Relaxed point defects in BaYMg17 (R3m)

Each is one defect in a periodic cell, named by the atoms that it adds and removes. Nearby atoms may have rearranged, and its site needn't be the most stable one. Unless it was free, the lattice is the bulk crystal's, which may come from another functional.

One Ba vacancy (Ba2Mg51Y3), relaxed in LDA:
56
Lattice="-5.0945 -8.824 0 -5.0945 8.824 0 0 0 -15.0732" pbc="T T T"
Y -5.095 -2.941 -15.013
Mg -5.095 2.941 -13.667
Mg -5.095 -5.884 -12.825
Mg -7.643 -1.47 -12.825
Mg -2.546 -1.47 -12.825
Mg -7.62 -4.399 -12.643
Mg -2.569 -4.399 -12.643
Mg -5.095 -0.025 -12.643
Mg -7.689 1.443 -12.374
Mg -2.5 1.443 -12.374
Mg -5.095 5.937 -12.374
Mg -5.095 -2.941 -11.619
Mg -6.59 -5.604 -10.099
Mg -3.599 -5.604 -10.099
Mg -8.148 -2.906 -10.099
Mg -2.041 -2.906 -10.099
Mg -6.652 -0.315 -10.099
Mg -3.537 -0.315 -10.099
Y 0 0 -9.961
Ba -5.095 2.941 -10.021
Mg -5.095 -2.941 -8.64
Mg -7.69 1.443 -7.814
Mg -2.499 1.443 -7.814
Mg -5.095 5.939 -7.814
Mg -5.095 -5.86 -7.572
Mg -7.622 -1.482 -7.572
Mg -2.567 -1.482 -7.572
Mg -5.095 0.151 -7.367
Mg -7.511 4.337 -7.367
Mg -2.678 4.337 -7.367
Mg 0 0 -6.554
Ba -5.095 -2.941 -5.062
Mg -7.131 0.037 -5.069
Mg -3.059 0.037 -5.069
Mg -8.628 2.63 -5.069
Mg -1.561 2.63 -5.069
Mg -6.592 6.157 -5.069
Mg -3.597 6.157 -5.069
Y -5.095 2.941 -4.987
Mg 0 0 -3.492
Mg -5.095 0.051 -2.782
Mg -7.598 4.387 -2.782
Mg -2.591 4.387 -2.782
Mg -7.612 1.488 -2.578
Mg -2.577 1.488 -2.578
Mg -5.095 5.848 -2.578
Mg -5.095 -5.708 -2.377
Mg -7.491 -1.558 -2.377
Mg -2.698 -1.558 -2.377
Mg -5.095 2.941 -1.583
Mg -6.656 0.227 -0.06
Mg -3.533 0.227 -0.06
Mg -8.226 2.946 -0.06
Mg -1.963 2.946 -0.06
Mg -6.664 5.651 -0.06
Mg -3.525 5.651 -0.06

One Y vacancy (Ba3Mg51Y2), relaxed in LDA:
56
Lattice="-5.0945 -8.824 0 -5.0945 8.824 0 0 0 -15.0732" pbc="T T T"
Mg -5.095 2.941 -13.699
Mg -5.095 -5.731 -12.908
Mg -7.511 -1.546 -12.908
Mg -2.678 -1.546 -12.908
Mg -5.095 0.052 -12.577
Mg -7.597 4.386 -12.577
Mg -2.592 4.386 -12.577
Mg -7.734 1.418 -12.426
Mg -2.456 1.418 -12.426
Mg -5.095 5.989 -12.426
Mg -5.095 -2.941 -11.626
Mg -6.602 -5.623 -10.084
Mg -3.588 -5.623 -10.084
Mg -8.17 -2.906 -10.084
Mg -2.019 -2.906 -10.084
Mg -6.663 -0.295 -10.084
Mg -3.526 -0.295 -10.084
Ba -5.095 2.941 -10.054
Mg -5.095 -2.941 -8.636
Mg -7.643 1.47 -7.757
Mg -2.546 1.47 -7.757
Mg -5.095 5.884 -7.757
Mg -5.095 -5.78 -7.523
Mg -7.553 -1.522 -7.523
Mg -2.636 -1.522 -7.523
Mg -5.095 0.144 -7.347
Mg -7.517 4.34 -7.347
Mg -2.672 4.34 -7.347
Mg 0 0 -6.645
Mg -7.13 0.038 -5.065
Mg -3.059 0.038 -5.065
Mg -8.627 2.63 -5.065
Mg -1.562 2.63 -5.065
Mg -6.591 6.156 -5.065
Mg -3.598 6.156 -5.065
Ba -5.095 -2.941 -4.992
Y -5.095 2.941 -4.977
Mg 0 0 -3.621
Mg -5.095 0.046 -2.792
Mg -7.602 4.389 -2.792
Mg -2.587 4.389 -2.792
Mg -7.656 1.463 -2.56
Mg -2.534 1.463 -2.56
Mg -5.095 5.899 -2.56
Mg -5.095 -5.734 -2.345
Mg -7.513 -1.545 -2.345
Mg -2.676 -1.545 -2.345
Mg -5.095 2.941 -1.607
Mg -6.582 0.282 -0.063
Mg -3.607 0.282 -0.063
Mg -8.142 2.983 -0.063
Mg -2.047 2.983 -0.063
Mg -6.654 5.559 -0.063
Mg -3.535 5.559 -0.063
Y -5.095 -2.941 -0.019
Ba 0 0 -0.004

One Mg vacancy (Ba3Mg50Y3), relaxed in LDA:
56
Lattice="-5.0945 -8.824 0 -5.0945 8.824 0 0 0 -15.0732" pbc="T T T"
Mg -5.044 2.912 -13.662
Mg -5.085 -5.817 -12.881
Mg -2.6 -1.512 -12.881
Mg -7.585 -4.245 -12.628
Mg -5.21 -0.133 -12.628
Mg -7.518 4.341 -12.581
Mg -7.944 1.121 -12.406
Mg -2.473 1.428 -12.399
Mg -4.943 6.319 -12.406
Mg -5.002 -2.995 -11.63
Mg -3.578 -5.65 -10.12
Mg -6.586 -5.56 -10.127
Mg -8.176 -2.874 -10.08
Mg -1.99 -2.9 -10.12
Mg -6.693 -0.306 -10.08
Mg -3.573 -0.34 -10.127
Ba -5.082 2.934 -10.074
Y -0.084 0.049 -9.92
Mg -5.112 -2.931 -8.651
Mg -7.69 1.455 -7.797
Mg -2.514 1.451 -7.838
Mg -5.105 5.933 -7.797
Mg -5.099 -5.858 -7.589
Mg -7.639 -1.472 -7.563
Mg -2.571 -1.479 -7.589
Mg -5.099 0.149 -7.368
Mg -7.522 4.343 -7.378
Mg -2.678 4.341 -7.368
Mg -0.015 0.009 -6.588
Mg -3.058 0.036 -5.075
Mg -7.127 0.056 -5.078
Mg -1.56 2.63 -5.075
Mg -8.62 2.654 -5.059
Mg -6.608 6.138 -5.059
Mg -3.612 6.144 -5.078
Ba -5.094 -2.942 -5.031
Y -5.093 2.941 -4.975
Mg -0.011 0.006 -3.62
Mg -5.088 0.051 -2.799
Mg -2.588 4.381 -2.799
Mg -7.606 4.391 -2.74
Mg -7.649 1.45 -2.537
Mg -2.539 1.466 -2.547
Mg -5.08 5.899 -2.537
Mg -7.512 -1.545 -2.44
Mg -5.089 -5.746 -2.308
Mg -2.663 -1.543 -2.308
Mg -5.088 2.937 -1.579
Ba -0.082 0.047 -0.053
Y -4.957 -3.021 -0.013
Mg -6.696 0.035 -0.041
Mg -3.676 0.295 -0.041
Mg -8.055 2.896 -0.002
Mg -2.094 3.036 -0.041
Mg -6.536 5.528 -0.002
Mg -3.379 5.782 -0.041
